Relaxed structures: Sc2Rh6B

One point defect at a time was put into Sc2Rh6B: B vacancy; Sc vacancy; Rh-on-Sc antisite. The perfect cell has 36 atoms. Its lattice was held, and the atoms relaxed.

A neutral B vacancy in Sc2Rh6B (Fm-3m), 36-atom cell, relaxed in r2SCAN:
{"group": "Pm-3m", "cell": {"a": 7.965}, "sites": [["B", "3c", 0, 0.5, 0.5], ["Rh", "6e", 0, 0, 0.2465], ["Rh", "6f", 0.2583, 0.5, 0.5], ["Rh", "12h", 0, 0.2399, 0.5], ["Sc", "8g", 0.2485, 0.2485, 0.2485]]}

A neutral B vacancy in Sc2Rh6B (Fm-3m), 36-atom cell, relaxed in PBEsol:
{"group": "Pm-3m", "cell": {"a": 7.918}, "sites": [["B", "3c", 0, 0.5, 0.5], ["Rh", "6e", 0, 0, 0.2465], ["Rh", "6f", 0.2588, 0.5, 0.5], ["Rh", "12h", 0, 0.2395, 0.5], ["Sc", "8g", 0.2486, 0.2486, 0.2486]]}

A neutral Sc vacancy in Sc2Rh6B (Fm-3m), 36-atom cell, relaxed in r2SCAN:
{"group": "P-43m", "cell": {"a": 7.965}, "sites": [["B", "4e", 0.2526, 0.2526, 0.7474], ["Rh", "12i", 0.0071, 0.2501, 0.2501], ["Rh", "12i", 0.2539, 0.2539, 0.4893], ["Sc", "1a", 0, 0, 0], ["Sc", "3c", 0, 0.5, 0.5], ["Sc", "3d", 0, 0, 0.5]]}

A neutral Sc vacancy in Sc2Rh6B (Fm-3m), 36-atom cell, relaxed in PBEsol:
{"group": "P-43m", "cell": {"a": 7.918}, "sites": [["B", "4e", 0.2519, 0.2519, 0.7481], ["Rh", "12i", 0.008, 0.2502, 0.2502], ["Rh", "12i", 0.2541, 0.2541, 0.4895], ["Sc", "1a", 0, 0, 0], ["Sc", "3c", 0, 0.5, 0.5], ["Sc", "3d", 0, 0, 0.5]]}

A neutral Rh-on-Sc antisite in Sc2Rh6B (Fm-3m), 36-atom cell, relaxed in r2SCAN:
{"group": "P-43m", "cell": {"a": 7.965}, "sites": [["B", "4e", 0.2485, 0.2485, 0.7515], ["Rh", "1b", 0.5, 0.5, 0.5], ["Rh", "12i", 0.0087, 0.2508, 0.2508], ["Rh", "12i", 0.256, 0.256, 0.4915], ["Sc", "1a", 0, 0, 0], ["Sc", "3c", 0, 0.5, 0.5], ["Sc", "3d", 0, 0, 0.5]]}

A neutral Rh-on-Sc antisite in Sc2Rh6B (Fm-3m), 36-atom cell, relaxed in PBEsol:
{"group": "P-43m", "cell": {"a": 7.918}, "sites": [["B", "4e", 0.2483, 0.2483, 0.7517], ["Rh", "1b", 0.5, 0.5, 0.5], ["Rh", "12i", 0.0094, 0.251, 0.251], ["Rh", "12i", 0.256, 0.256, 0.4915], ["Sc", "1a", 0, 0, 0], ["Sc", "3c", 0, 0.5, 0.5], ["Sc", "3d", 0, 0, 0.5]]}
